Relaxed crystal structures

Cu2HfTe3 (C2/m), relaxed in r2SCAN+rVV10:
{"group": "C2/m", "cell": {"a": 7.136, "b": 12.209, "c": 6.615, "beta": 89.72}, "sites": [["Hf", "4g", 0, 0.3356, 0], ["Te", "4i", 0.3616, 0, 0.2707], ["Te", "8j", 0.8455, 0.152, 0.2326], ["Cu", "8j", 0.8114, 0.1779, 0.627]]}

Cu2TiTe3 (Imm2), relaxed in r2SCAN+rVV10:
{"group": "Imm2", "cell": {"a": 4.122, "b": 12.565, "c": 6.066}, "sites": [["Ti", "2a", 0, 0, 0], ["Te", "2b", 0.5, 0, 0.2884], ["Te", "4d", 0, 0.1702, 0.7655], ["Cu", "4d", 0.5, 0.159, 0.0185]]}

Cu2TiTe3 (C2221), relaxed in r2SCAN+rVV10:
{"group": "C222_1", "cell": {"a": 18.086, "b": 5.952, "c": 5.869}, "sites": [["Ti", "4a", 0.9139, 0, 0], ["Cu", "4a", 0.0806, 0, 0], ["Cu", "4a", 0.4038, 0, 0], ["Te", "4b", 0, 0.2738, 0.25], ["Te", "8c", 0.1703, 0.7608, 0.2458]]}

Cu2TiTe3 (Pmmn), relaxed in r2SCAN+rVV10:
{"group": "Pmmn", "origin": 1, "cell": {"a": 4.08, "b": 12.048, "c": 6.29}, "sites": [["Ti", "2a", 0, 0, -0.0318], ["Te", "2b", 0, 0.5, 0.7561], ["Te", "4e", 0, 0.1698, 0.7202], ["Cu", "4e", 0, 0.3258, 1.0153]]}

Cu2TiSe3 (Pmmn), relaxed in r2SCAN+rVV10:
{"group": "Pmmn", "origin": 1, "cell": {"a": 3.938, "b": 11.591, "c": 5.615}, "sites": [["Ti", "2a", 0, 0, 0.9695], ["Se", "2b", 0, 0.5, 0.7633], ["Se", "4e", 0, 0.1659, 0.7226], ["Cu", "4e", 0, 0.3252, 0.017]]}

Cu2SiTe3 (Pnma), relaxed in r2SCAN+rVV10:
{"group": "Pnma", "cell": {"a": 6.84, "b": 12.419, "c": 7.216}, "sites": [["Si", "4c", 0.1424, 0.25, 0.583], ["Cu", "8d", 0.1085, 0.0849, 0.0837], ["Te", "4c", 0.2547, 0.25, 0.9224], ["Te", "8d", 0.2365, 0.0808, 0.4181]]}

Cu2TiSe3 (Pmmn), relaxed in r2SCAN:
{"group": "Pmmn", "origin": 1, "cell": {"a": 3.958, "b": 11.664, "c": 5.881}, "sites": [["Ti", "2a", 0, 0, 0.9701], ["Se", "2b", 0, 0.5, 0.7755], ["Se", "4e", 0, 0.1657, 0.736], ["Cu", "4e", 0, 0.3255, 0.0164]]}

Cu2TiTe3 (C222), relaxed in r2SCAN+rVV10:
{"group": "C222", "cell": {"a": 17.335, "b": 5.8, "c": 6.186}, "sites": [["Cu", "2a", 0, 0, 0], ["Cu", "2b", 0, 0.5, 0], ["Ti", "4e", 0.1656, 0, 0], ["Cu", "4e", 0.3359, 0, 0], ["Te", "8l", 0.0835, 0.2461, 0.2649], ["Te", "4k", 0.25, 0.25, 0.7293]]}

Cu2TiSe3 (C222), relaxed in r2SCAN+rVV10:
{"group": "C222", "cell": {"a": 16.71, "b": 5.599, "c": 5.525}, "sites": [["Cu", "2a", 0, 0, 0], ["Cu", "2b", 0, 0.5, 0], ["Ti", "4e", 0.1656, 0, 0], ["Cu", "4e", 0.337, 0, 0], ["Se", "8l", 0.0853, 0.2412, 0.2604], ["Se", "4k", 0.25, 0.25, 0.7374]]}

Cu2TiTe3 (Pmmn), relaxed in r2SCANh:
{"group": "Pmmn", "origin": 1, "cell": {"a": 4.126, "b": 12.159, "c": 6.544}, "sites": [["Ti", "2a", 0, 0, 0.9676], ["Te", "2b", 0, 0.5, 0.7715], ["Te", "4e", 0, 0.169, 0.7324], ["Cu", "4e", 0, 0.3259, 0.0165]]}
